Relaxed structures from a DFT study of an O vacancy near the interface of HfO2/SiO2 on Si(110)

They can include metastable forms and reference structures, such as a clean host or a free molecule. Learned potentials proposed many of the starting structures, and made any amorphous part.

A reaction's end (H6Hf34O129Si122), relaxed in HSE06:
291
Lattice="10.8885 0 0 0 11.549 0 -0.6497 0.8591 35.8661" pbc="T T T"
Si 2.4 5.844 0.19
Si 8.025 5.986 0.303
Si 1.177 7.898 0.334
Si 6.716 7.96 0.281
Si 2.551 9.85 0.255
Si 7.905 10.027 0.345
Si 6.769 3.949 0.373
Si 6.502 0.37 0.529
Si 8.112 2.035 0.533
Si 2.593 2.124 0.478
Si 1.239 0.211 0.571
Si 1.114 3.928 0.553
Si 3.928 5.946 2.099
Si 5.308 7.889 2.201
Si 3.892 9.781 2.232
Si 5.354 4.05 2.289
Si 9.344 5.963 2.291
Si 10.726 7.902 2.299
Si 9.331 9.838 2.277
Si 5.185 0.188 2.408
Si 9.444 2.08 2.433
Si 3.934 2.16 2.388
Si 10.772 0.152 2.462
Si 10.701 4.038 2.459
Si 2.595 5.965 4.131
Si 6.644 0.163 4.249
Si 6.663 4.051 4.238
Si 8.011 5.975 4.221
Si 1.194 7.871 4.221
Si 6.619 7.871 4.178
Si 2.574 9.772 4.207
Si 7.996 9.786 4.218
Si 1.251 0.162 4.316
Si 2.545 2.135 4.277
Si 7.987 2.098 4.268
Si 1.211 4.067 4.319
Si 5.288 4.038 6.143
Si 3.916 5.954 6.114
Si 9.363 5.964 6.146
Si 5.283 7.865 6.115
Si 3.94 9.787 6.136
Si 5.285 0.172 6.155
Si 10.722 0.166 6.168
Si 3.938 2.11 6.162
Si 9.37 2.104 6.186
Si 10.724 4.043 6.228
Si 10.745 7.868 6.161
Si 9.361 9.782 6.152
Si 7.991 5.956 8.047
Si 1.228 11.712 8.035
Si 2.574 2.101 8.075
Si 8.002 2.101 8.111
Si 1.213 4.021 8.146
Si 6.64 4.024 8.066
Si 2.583 5.934 8.092
Si 1.235 7.874 8.072
Si 6.608 7.858 8.051
Si 2.588 9.794 8.073
Si 7.979 9.774 8.073
Si 6.637 11.721 8.073
Si 9.423 5.967 9.901
Si 10.696 11.692 9.871
Si 3.897 2.107 10.019
Si 9.406 2.089 10.017
Si 5.309 4 10.006
Si 5.244 7.847 9.978
Si -0.122 7.879 9.983
Si 3.913 9.791 10.039
Si 9.355 9.774 9.985
Si 5.268 11.721 9.982
Si -0.16 4.039 10.072
Si 3.909 5.894 10.072
Si 1.131 11.695 11.747
Si 2.371 2.135 11.842
Si 6.863 4.003 11.794
Si 8.095 5.975 11.786
Si 6.688 7.834 11.816
Si 1.262 7.81 11.895
Si 8.018 9.787 11.938
Si 6.665 11.741 11.857
Si 8.103 2.031 11.976
Si 2.518 9.798 11.971
Si 1.028 4.032 12.127
Si 2.566 5.877 12.059
Si 5.388 4.082 13.52
Si 5.138 0.378 13.601
Si 3.855 2.32 13.57
Si 5.367 7.897 13.729
Si 4.095 9.846 13.742
Si -0.134 11.691 13.685
Si 9.279 5.97 13.791
Si -0.08 7.758 13.787
Si 9.488 9.666 13.82
Si 4.005 5.895 13.967
Si 9.223 1.878 14.097
Si 10.439 3.969 14.135
O 1.23 11.842 14.655
H 5.849 0.629 14.855
H 8.285 6.173 14.88
O 6.346 8.307 14.987
O 3.289 2.833 15.075
O 5.699 3.918 15.192
O 0.814 7.782 15.202
O 8.746 9.319 15.258
O 8.248 1.458 15.383
O 3.837 9.68 15.371
O 0.24 4.234 15.642
Si 4.136 4.104 15.729
Si 7.28 9.22 15.93
O 6.856 10.779 16.11
Si 1.243 11.527 16.224
O 0.414 10.148 16.37
Si 7.624 0.577 16.614
Si 0.899 8.621 16.57
H 5.09 6.968 16.849
Si 3.427 9.899 16.892
O 2.683 11.34 16.917
O 0.5 1.148 16.987
Si -0.155 4.503 17.175
O 2.392 8.676 17.194
O 3.979 4.083 17.327
O 9.38 5.387 17.34
H 4.469 6.888 17.253
O 7.222 8.502 17.358
O 6.549 1.421 17.508
O 8.793 11.651 17.632
O -0.07 8.035 17.691
O 10.402 3.164 18.007
O 1.024 5.264 17.982
O 4.51 9.921 18.093
Si 0.478 1.938 18.369
O 7.05 5.899 18.644
Si 8.638 5.766 18.701
O 1.936 2.341 18.958
Si 6.527 1.821 19.085
O 8.977 7.337 19.168
Hf 6.854 7.954 19.181
Si 10.474 8.008 19.245
O 7.312 3.187 19.323
Hf 3.661 3.748 19.27
Hf 9.123 11.144 19.487
O -0.094 1.028 19.617
Si 1.229 5.538 19.587
O 5.01 2.092 19.694
O 4.778 7.945 19.692
Si 4.228 9.517 19.658
O 2.816 5.573 19.793
O 7.716 9.642 19.885
O 7.269 0.638 19.959
O 0.575 6.979 19.988
O 10.376 9.45 19.972
O 8.994 4.996 20.079
O 2.736 9.829 20.13
O 0.563 4.364 20.467
O 5.013 4.814 20.456
Hf 6.987 4.575 20.704
O 5.239 10.18 20.722
Hf 1.606 1.506 21.043
O 6.698 6.741 21.009
O 3.004 2.985 21.069
Hf 4.489 6.667 21.417
O 9.037 11.312 21.522
Hf 6.916 10.799 21.602
O 3.162 0.521 21.774
Hf 4.577 2.138 21.945
Hf 10.088 4.674 21.918
O 6.377 3.092 22.044
O 3.089 7.992 22.021
O 0.718 11.233 21.98
O 9.539 7.479 22.101
Hf 2.476 10.029 22.134
Hf 9.987 9.46 22.233
O 8.07 5.051 22.505
O 7.789 9.239 22.6
O 5.646 12.046 22.613
O 9.435 2.902 22.699
O 1.008 2.194 22.799
O 3.394 5.598 22.778
Hf 7.731 7.143 22.807
O 0.945 8.808 22.935
O 0.513 5.574 22.97
O 5.602 7.417 23.097
Hf 10.134 0.906 23.224
Hf 1.775 7 23.438
O 3.75 2.915 23.69
Hf 7.559 2.922 23.741
O 3.772 10.044 23.751
O 8.215 0.991 23.855
O 9.799 10.525 23.89
O 5.971 4.696 24.444
Hf 4.007 4.863 24.518
Hf 4.867 8.513 24.612
O 6.264 10.148 24.615
Hf 4.952 11.705 24.558
Hf 1.902 2.322 24.718
O 8.328 6.714 24.744
O 6.046 1.887 24.804
O 3.328 7.123 24.82
O 0.191 1.186 24.994
O 3.118 0.804 25.24
O 2.088 4.297 25.255
O 0.687 6.818 25.35
Hf 8.262 10.552 25.39
O 7.94 3.531 25.639
Hf 7.138 5.456 26.008
O 5.858 7.1 25.988
O 9.65 9.194 25.965
Hf 9.791 7.327 26.108
O 8.898 12.033 26.449
O 3.893 5.426 26.645
O 4.493 9.239 26.582
O 5.223 11.816 26.622
Hf 6.438 2.356 26.744
Hf 1.753 5.694 26.794
O 1.596 2.073 26.873
Hf -0.102 12.091 27.036
O 7.346 9.894 27.069
O 4.407 2.576 27.21
O 8.576 6.143 27.322
Hf 3.24 0.82 27.4
O 6.23 4.282 27.41
O 1.727 10.852 27.363
Hf 4.454 7.351 27.451
O 0.143 4.699 27.565
O 2.439 7.556 27.598
Hf 5.695 10.227 27.904
O -0.136 7.44 27.973
Hf 1.114 9.054 28.267
Hf 4.396 4.202 28.425
O 6.836 1.605 28.497
O -0.429 1.781 28.465
O 2.456 4.572 28.464
O -0.498 10.473 28.477
Hf 1.034 3.066 28.69
O 5.332 8.521 28.926
Hf 9.764 5.691 28.977
O 4.902 6.08 29.023
O 4.272 11.452 29.004
O 2.623 1.85 29.258
O 8.254 4.634 29.727
O 8.06 11.297 29.695
Si 9.534 10.664 29.85
Si 7.314 1.158 29.961
O 0.189 4.353 30.129
O 1.743 8.965 30.07
O 4.674 3.309 30.323
O 9.275 9.201 30.384
Hf 4.096 1.152 30.582
O 8.328 2.205 30.625
O 9.722 6.758 30.641
Hf 5.361 7.244 30.628
O 6.021 0.917 30.889
O -0.441 11.519 30.864
O 7.223 7.607 31.011
Si 8.169 3.754 31.068
Si 8.787 7.926 31.215
O 3.988 8.405 31.376
Si 2.396 8.498 31.492
O 0.429 2.334 31.651
Si 0.05 3.914 31.702
Si 5.192 4.061 31.718
O 4.846 5.611 31.698
O 6.788 3.912 31.878
O 1.794 7.058 31.919
Si -0.211 0.915 32.136
O 9.387 4.095 32.104
O 3.3 11.792 32.127
O 1.104 4.675 32.656
O 1.995 9.531 32.652
O 4.432 3.128 32.829
O 8.974 8.314 32.774
O 9.292 1.11 32.939
Si 2.288 11.039 33.139
O 0.873 11.805 33.115
Si 1.29 6.206 33.184
O -0.178 6.624 33.678
Si 9.577 7.67 34.101
Si 8.968 1.14 34.514
Si 4.365 3.066 34.457
O 2.272 6.411 34.478
O 2.749 10.931 34.702
O 8.156 2.481 34.94
O 2.824 3.067 34.942
O 8.426 6.873 34.905
O 8.177 11.323 34.904
O 5.047 1.697 35.007
O 5.126 4.41 34.969
O -0.632 8.821 35.014
H 5.164 8.784 34.958
O -0.506 1.23 35.247
H -0.481 4.615 35.282

A reaction's end (H6Hf34O129Si122), relaxed in HSE06:
291
Lattice="10.8885 0 0 0 11.549 0 -0.6497 0.8591 35.8661" pbc="T T T"
Si 2.388 5.874 0.173
Si 2.533 9.88 0.249
Si 6.751 3.982 0.35
Si 8.005 6.021 0.279
Si 1.164 7.928 0.319
Si 6.699 7.999 0.252
Si 7.89 10.06 0.335
Si 6.489 0.401 0.525
Si 8.095 2.069 0.513
Si 2.575 2.16 0.468
Si 1.095 3.963 0.539
Si 1.225 0.247 0.557
Si 3.915 5.991 2.065
Si 5.29 7.937 2.168
Si 3.873 9.828 2.219
Si 5.339 4.096 2.269
Si 9.319 6.01 2.27
Si 10.702 7.946 2.274
Si 9.316 9.885 2.258
Si 5.163 0.236 2.395
Si 10.753 0.2 2.444
Si 9.424 2.127 2.415
Si 3.918 2.21 2.373
Si 10.675 4.086 2.438
Si 2.572 6.022 4.079
Si 6.6 7.931 4.142
Si 6.622 0.221 4.229
Si 7.965 2.154 4.248
Si 6.644 4.107 4.221
Si 7.987 6.032 4.201
Si 1.171 7.927 4.192
Si 2.548 9.83 4.186
Si 7.975 9.846 4.191
Si 1.232 0.223 4.295
Si 2.524 2.196 4.258
Si 1.189 4.126 4.292
Si 3.898 6.021 6.043
Si 5.255 0.243 6.126
Si 10.702 0.239 6.144
Si 3.917 2.182 6.142
Si 5.267 4.106 6.126
Si 9.339 6.029 6.126
Si 5.258 7.937 6.069
Si 10.715 7.937 6.126
Si 3.909 9.857 6.114
Si 9.341 9.857 6.117
Si 9.347 2.172 6.165
Si 10.701 4.109 6.199
Si 1.201 0.26 8.015
Si 6.608 0.258 8.036
Si 2.551 6.014 7.988
Si 7.965 6.029 8.027
Si 1.201 7.948 8.031
Si 6.595 7.941 7.992
Si 2.549 9.875 8.048
Si 7.952 9.866 8.027
Si 2.558 2.184 8.058
Si 7.978 2.182 8.091
Si 1.189 4.098 8.112
Si 6.615 4.098 8.059
Si 5.243 0.258 9.942
Si 10.668 0.266 9.851
Si 3.897 5.986 9.919
Si 9.381 6.035 9.896
Si 5.231 7.943 9.905
Si -0.178 7.972 9.929
Si 9.354 9.89 9.912
Si 3.865 2.188 10.016
Si 9.35 2.204 10.023
Si -0.18 4.124 10.043
Si 5.274 4.081 10.001
Si 3.889 9.88 10
Si 6.757 7.971 11.679
Si 1.092 11.782 11.735
Si 2.51 6.013 11.818
Si 8.042 6.028 11.784
Si 1.214 7.934 11.818
Si 6.673 11.815 11.788
Si 2.341 2.211 11.852
Si 6.698 4.119 11.903
Si 2.504 9.903 11.937
Si 8.067 9.9 11.869
Si 8.019 2.161 11.99
Si 1.017 4.126 12.094
Si 5.187 0.49 13.542
Si 5.441 8.144 13.532
Si 3.815 2.343 13.604
Si 5.152 4.268 13.648
Si 3.996 6.297 13.591
Si -0.095 7.803 13.732
Si 4.099 10.002 13.699
Si -0.165 11.745 13.683
Si 9.257 6.026 13.772
Si 9.479 9.714 13.799
Si 9.173 1.922 14.094
Si 10.409 4.013 14.113
O 1.188 11.897 14.662
H 5.922 0.738 14.785
H 3.162 6.442 14.808
H 8.29 6.254 14.882
O 6.34 8.363 14.893
O 0.792 7.802 15.146
O 3.345 2.493 15.203
O 8.733 9.345 15.228
O 5.457 4.074 15.285
O 3.87 9.716 15.317
O 8.237 1.495 15.415
O 0.212 4.208 15.627
Si 7.258 9.233 15.891
H 3.12 4.843 16.028
Si 4.049 3.71 16.07
O 6.844 10.795 16.088
Si 1.248 11.534 16.222
O 0.421 10.15 16.343
Si 0.901 8.619 16.523
Si 7.621 0.574 16.631
Si 3.44 9.884 16.845
O 2.693 11.32 16.893
O 0.529 1.127 17.043
O 2.408 8.651 17.11
Si -0.158 4.464 17.168
O 9.367 5.33 17.337
O 7.172 8.476 17.303
O 6.543 1.376 17.557
O 4.295 3.385 17.609
O -0.061 8.028 17.649
O 8.802 11.623 17.624
O 1.029 5.239 17.945
O 10.427 3.138 18.033
O 4.503 9.871 18.066
Si 0.483 1.907 18.428
O 7.048 5.867 18.634
Si 8.635 5.719 18.7
Si 6.521 1.768 19.137
O 1.929 2.286 19.062
O 8.995 7.296 19.134
Hf 6.866 7.916 19.141
Si 10.491 7.979 19.205
O 7.288 3.147 19.354
Hf 3.667 3.644 19.438
Si 1.258 5.519 19.544
Hf 9.143 11.108 19.48
Si 4.235 9.46 19.633
O -0.106 0.986 19.656
O 2.848 5.515 19.733
O 4.793 7.886 19.664
O 5.049 1.967 19.872
O 0.619 6.969 19.936
O 7.736 9.593 19.851
O 7.314 0.59 19.974
O 10.39 9.409 19.954
O 8.994 4.957 20.081
O 2.753 9.777 20.137
O 0.587 4.374 20.454
O 5.025 4.762 20.558
Hf 7.003 4.525 20.743
O 5.259 10.119 20.689
O 6.725 6.704 21.007
Hf 1.637 1.392 21.095
O 3.025 2.88 21.191
Hf 4.537 6.636 21.441
O 9.059 11.247 21.527
Hf 6.939 10.723 21.574
O 3.199 11.974 21.844
Hf 10.118 4.638 21.914
Hf 4.637 2.037 22.025
O 3.117 7.939 22.028
O 0.742 11.151 21.988
O 6.417 3.032 22.089
O 9.576 7.418 22.094
Hf 10.019 9.405 22.226
Hf 2.515 9.954 22.156
O 8.101 5.005 22.524
O 7.811 9.176 22.572
O 5.697 11.941 22.647
O 9.473 2.856 22.697
O 1.03 2.111 22.829
O 3.42 5.559 22.795
Hf 7.765 7.1 22.803
O 0.971 8.747 22.949
O 0.54 5.516 22.987
O 5.635 7.37 23.109
Hf 10.154 0.845 23.245
Hf 1.802 6.943 23.455
O 3.77 2.869 23.75
Hf 7.61 2.877 23.762
O 3.815 9.977 23.777
O 8.264 0.959 23.903
O 9.801 10.454 23.892
O 5.991 4.665 24.462
Hf 4.024 4.808 24.535
Hf 4.907 8.452 24.639
Hf 4.995 11.624 24.599
Hf 1.932 2.265 24.747
O 6.315 10.077 24.656
O 6.067 1.835 24.799
O 8.345 6.708 24.755
O 3.352 7.085 24.837
O 0.218 1.113 25.014
O 3.155 0.742 25.268
O 2.098 4.252 25.275
O 0.704 6.772 25.361
Hf 8.303 10.497 25.433
O 7.962 3.493 25.66
Hf 7.16 5.422 26.018
O 5.877 7.06 26.018
O 9.728 9.177 26.014
Hf 9.817 7.299 26.12
O 8.916 11.989 26.484
O 4.523 9.208 26.605
Hf 6.449 2.322 26.745
O 3.904 5.39 26.66
O 5.28 11.782 26.651
Hf 1.766 5.65 26.809
O 1.618 2.026 26.89
O 7.385 9.819 27.102
Hf -0.077 12.05 27.057
O 4.418 2.54 27.207
O 8.602 6.109 27.326
Hf 3.267 0.776 27.419
O 6.24 4.254 27.41
O 1.75 10.813 27.382
Hf 4.463 7.315 27.472
O 0.158 4.651 27.578
O 2.453 7.522 27.61
Hf 5.734 10.181 27.93
O -0.112 7.39 27.986
Hf 1.126 9.02 28.272
Hf 4.412 4.167 28.427
O 6.841 1.622 28.518
O -0.408 1.742 28.485
O 2.472 4.534 28.479
O -0.479 10.443 28.492
Hf 1.049 3.03 28.708
O 5.343 8.484 28.948
Hf 9.782 5.659 28.985
O 4.908 6.045 29.04
O 4.304 11.416 29.021
O 2.645 1.811 29.268
O 8.262 4.615 29.735
O 8.059 11.286 29.674
Si 9.525 10.637 29.846
Si 7.323 1.148 29.97
O 0.202 4.328 30.139
O 1.755 8.952 30.075
O 4.689 3.279 30.325
O 9.231 9.169 30.348
Hf 4.114 1.124 30.593
O 8.343 2.188 30.636
O 9.734 6.737 30.645
Hf 5.36 7.21 30.646
O 6.04 0.896 30.909
O -0.462 11.481 30.88
O 7.224 7.551 31.034
Si 8.176 3.736 31.076
Si 8.785 7.898 31.207
O 3.994 8.383 31.393
Si 2.402 8.481 31.498
O 0.433 2.311 31.651
Si 0.055 3.892 31.711
Si 5.196 4.036 31.719
O 4.839 5.582 31.712
O 6.792 3.892 31.884
O 1.789 7.04 31.909
Si -0.22 0.895 32.135
O 9.393 4.077 32.113
O 3.295 11.772 32.128
O 1.098 4.663 32.669
O 1.998 9.511 32.662
O 4.424 3.108 32.824
O 8.985 8.328 32.753
O 9.284 1.114 32.932
Si 2.281 11.024 33.139
O 0.861 11.781 33.116
Si 1.281 6.201 33.179
O -0.185 6.629 33.673
Si 9.576 7.686 34.086
Si 8.956 1.169 34.504
Si 4.346 3.079 34.451
O 2.265 6.425 34.469
O 2.744 10.938 34.702
O 8.139 2.51 34.922
O 2.805 3.093 34.931
O 8.415 6.902 34.89
H 5.155 8.833 34.923
O 8.167 11.354 34.899
O 5.024 1.713 35.007
O 5.107 4.429 34.951
O 10.252 8.844 34.991
O -0.516 1.275 35.231
H -0.498 4.646 35.267

A reaction's end (H4Hf34O129Si122), relaxed in HSE06:
289
Lattice="10.8885 0 0 0 11.549 0 -0.6497 0.8591 35.8661" pbc="T T T"
Si 2.4 5.848 0.192
Si 8.025 5.99 0.308
Si 1.176 7.903 0.336
Si 6.717 7.964 0.285
Si 2.551 9.854 0.257
Si 7.905 10.032 0.349
Si 6.769 3.954 0.376
Si 6.502 0.376 0.532
Si 8.112 2.039 0.535
Si 2.594 2.129 0.482
Si 1.239 0.216 0.573
Si 1.114 3.933 0.557
Si 3.928 5.951 2.102
Si 5.309 7.894 2.204
Si 3.892 9.787 2.234
Si 5.354 4.055 2.292
Si 9.344 5.968 2.295
Si 10.726 7.907 2.301
Si 9.331 9.843 2.281
Si 5.185 0.193 2.411
Si 9.444 2.086 2.437
Si 3.934 2.165 2.392
Si 10.773 0.157 2.465
Si 10.701 4.044 2.463
Si 2.595 5.971 4.135
Si 6.663 4.056 4.242
Si 8.011 5.98 4.224
Si 1.194 7.877 4.224
Si 6.62 7.877 4.181
Si 2.574 9.778 4.21
Si 7.997 9.791 4.223
Si 1.251 0.168 4.319
Si 6.644 0.169 4.253
Si 2.545 2.141 4.282
Si 7.988 2.103 4.272
Si 1.212 4.073 4.323
Si 5.287 4.044 6.146
Si 3.916 5.96 6.119
Si 9.364 5.97 6.15
Si 5.283 7.872 6.118
Si 3.94 9.794 6.138
Si 5.285 0.179 6.159
Si 10.722 0.172 6.172
Si 3.939 2.116 6.167
Si 9.37 2.11 6.19
Si 10.725 4.049 6.232
Si 10.745 7.875 6.165
Si 9.361 9.789 6.157
Si 1.228 11.718 8.039
Si 2.575 2.108 8.081
Si 8.001 2.108 8.115
Si 6.64 4.031 8.069
Si 2.583 5.941 8.098
Si 7.991 5.963 8.05
Si 1.236 7.881 8.075
Si 6.609 7.865 8.054
Si 2.588 9.801 8.075
Si 7.979 9.781 8.079
Si 6.637 11.728 8.078
Si 1.214 4.028 8.15
Si 9.424 5.974 9.904
Si 10.697 11.701 9.877
Si 3.896 2.114 10.027
Si 9.407 2.098 10.021
Si 5.309 4.007 10.01
Si -0.122 7.887 9.986
Si 5.244 7.854 9.98
Si 3.913 9.798 10.042
Si 9.355 9.782 9.993
Si 5.268 11.728 9.987
Si -0.159 4.047 10.076
Si 3.908 5.901 10.079
Si 6.864 4.012 11.795
Si 8.097 5.982 11.788
Si 6.689 7.841 11.817
Si 1.13 11.703 11.754
Si 2.372 2.143 11.853
Si 1.26 7.818 11.899
Si 8.019 9.794 11.946
Si 6.667 11.749 11.862
Si 8.104 2.039 11.98
Si 2.516 9.806 11.973
Si 1.028 4.04 12.132
Si 2.566 5.885 12.068
Si 5.393 4.097 13.524
Si 5.138 0.391 13.605
Si 3.86 2.337 13.581
Si 5.367 7.906 13.728
Si 4.096 9.857 13.738
Si -0.136 11.69 13.691
Si 9.278 5.974 13.794
Si -0.081 7.761 13.791
Si 9.484 9.667 13.834
Si 4.009 5.912 13.976
Si 9.224 1.881 14.101
Si 10.439 3.973 14.139
O 1.229 11.838 14.66
H 5.85 0.633 14.861
H 8.281 6.179 14.882
O 6.342 8.312 14.985
O 3.299 2.857 15.086
O 5.711 3.935 15.194
O 0.818 7.78 15.203
O 8.743 9.314 15.272
O 8.248 1.459 15.386
O 3.842 9.691 15.368
O 0.243 4.238 15.644
Si 4.151 4.127 15.737
Si 7.271 9.219 15.936
O 6.855 10.781 16.112
Si 1.243 11.522 16.23
O 0.418 10.141 16.379
Si 7.624 0.578 16.615
Si 0.91 8.614 16.572
Si 3.432 9.901 16.89
O 2.683 11.339 16.922
O 0.498 1.144 16.989
Si -0.155 4.504 17.177
O 2.407 8.669 17.187
O 3.999 4.113 17.334
O 9.38 5.388 17.339
O 7.194 8.497 17.361
O 6.549 1.423 17.508
O 8.794 11.651 17.633
O -0.053 8.025 17.696
O 10.399 3.163 18.004
O 1.024 5.26 17.988
O 4.516 9.922 18.089
Si 0.479 1.94 18.367
O 7.045 5.903 18.642
Si 8.634 5.769 18.698
O 1.938 2.345 18.953
Si 6.528 1.821 19.085
O 8.977 7.341 19.16
Hf 6.855 7.957 19.189
Si 10.477 8.005 19.247
O 7.315 3.185 19.325
Hf 3.662 3.752 19.269
Hf 9.127 11.145 19.487
O -0.091 1.031 19.618
Si 1.225 5.532 19.594
Si 4.229 9.501 19.648
O 5.01 2.093 19.692
O 4.771 7.925 19.663
O 2.811 5.57 19.807
O 7.727 9.644 19.884
O 7.266 0.636 19.958
O 0.568 6.971 19.998
O 10.382 9.448 19.971
O 8.991 5.002 20.077
O 2.74 9.823 20.124
O 0.558 4.354 20.469
O 5.013 4.811 20.455
Hf 6.987 4.574 20.703
O 5.248 10.145 20.718
Hf 1.606 1.508 21.041
O 6.693 6.742 21.01
O 3.004 2.985 21.068
Hf 4.484 6.663 21.41
O 9.037 11.311 21.522
Hf 6.916 10.794 21.599
O 3.163 12.067 21.764
Hf 4.577 2.136 21.942
Hf 10.084 4.676 21.917
O 6.377 3.09 22.042
O 3.087 7.989 22.015
O 0.719 11.231 21.977
O 9.535 7.476 22.101
Hf 2.475 10.027 22.127
Hf 9.986 9.457 22.232
O 8.066 5.05 22.503
O 7.789 9.239 22.602
O 5.643 12.039 22.606
O 9.435 2.904 22.699
O 1.009 2.191 22.799
O 3.394 5.596 22.776
Hf 7.727 7.142 22.809
O 0.945 8.806 22.931
O 0.513 5.573 22.968
O 5.599 7.414 23.095
Hf 10.134 0.904 23.222
Hf 1.775 6.999 23.436
O 3.75 2.912 23.688
Hf 7.559 2.92 23.74
O 3.769 10.042 23.745
O 8.215 0.989 23.852
O 9.8 10.524 23.889
O 5.97 4.693 24.444
Hf 4.007 4.86 24.515
Hf 4.864 8.512 24.609
O 6.261 10.147 24.613
Hf 4.949 11.703 24.555
Hf 1.901 2.32 24.716
O 8.327 6.709 24.743
O 6.045 1.883 24.801
O 3.326 7.122 24.818
O 0.189 1.185 24.993
O 3.115 0.802 25.238
O 2.088 4.295 25.252
O 0.685 6.816 25.349
Hf 8.26 10.55 25.387
O 7.938 3.528 25.638
Hf 7.136 5.452 26.009
O 5.857 7.098 25.986
O 9.644 9.189 25.961
Hf 9.789 7.323 26.107
O 8.898 12.03 26.446
O 3.893 5.424 26.643
O 4.491 9.237 26.579
O 5.219 11.815 26.619
Hf 6.436 2.353 26.742
Hf 1.753 5.692 26.792
O 1.595 2.072 26.872
Hf -0.103 12.091 27.035
O 7.344 9.896 27.067
O 4.406 2.574 27.209
O 8.575 6.141 27.322
Hf 3.237 0.818 27.398
O 6.229 4.278 27.411
Hf 4.452 7.349 27.449
O 1.725 10.85 27.362
O 0.142 4.7 27.565
O 2.437 7.553 27.597
Hf 5.692 10.226 27.901
O -0.139 7.441 27.973
Hf 1.113 9.053 28.268
Hf 4.395 4.201 28.425
O 6.836 1.599 28.493
O -0.431 1.781 28.463
O 2.456 4.571 28.462
O -0.499 10.473 28.477
Hf 1.032 3.066 28.689
O 5.329 8.52 28.923
Hf 9.763 5.691 28.978
O 4.901 6.079 29.021
O 4.27 11.45 29.002
O 2.622 1.849 29.257
O 8.253 4.633 29.727
O 8.06 11.294 29.699
Si 9.536 10.665 29.852
Si 7.313 1.155 29.96
O 0.188 4.353 30.129
O 1.743 8.964 30.07
O 4.672 3.308 30.324
O 9.285 9.202 30.391
Hf 4.094 1.151 30.581
O 8.326 2.204 30.623
O 9.72 6.757 30.642
Hf 5.361 7.244 30.625
O 6.019 0.916 30.886
O -0.44 11.524 30.863
O 7.223 7.613 31.006
Si 8.169 3.752 31.067
Si 8.787 7.927 31.216
O 3.989 8.405 31.375
Si 2.397 8.498 31.492
O 0.43 2.336 31.654
Si 0.05 3.915 31.702
Si 5.192 4.061 31.719
O 4.849 5.612 31.696
O 6.788 3.91 31.877
O 1.795 7.059 31.921
Si -0.211 0.917 32.137
O 9.386 4.094 32.103
O 3.298 11.794 32.127
O 1.102 4.677 32.657
O 1.997 9.532 32.652
O 4.431 3.133 32.832
O 8.969 8.312 32.776
O 9.292 1.112 32.941
Si 2.288 11.04 33.14
O 0.872 11.804 33.116
Si 1.29 6.208 33.186
O -0.179 6.626 33.679
Si 9.576 7.672 34.104
Si 8.97 1.145 34.517
Si 4.365 3.071 34.46
O 2.271 6.414 34.481
O 2.748 10.933 34.703
O 8.157 2.486 34.943
O 2.825 3.073 34.946
O 8.427 6.875 34.911
O 8.179 11.328 34.909
O 5.047 1.702 35.011
O 5.127 4.415 34.972
O -0.632 8.824 35.014
H 5.165 8.789 34.961
O -0.504 1.236 35.248
H -0.481 4.619 35.287
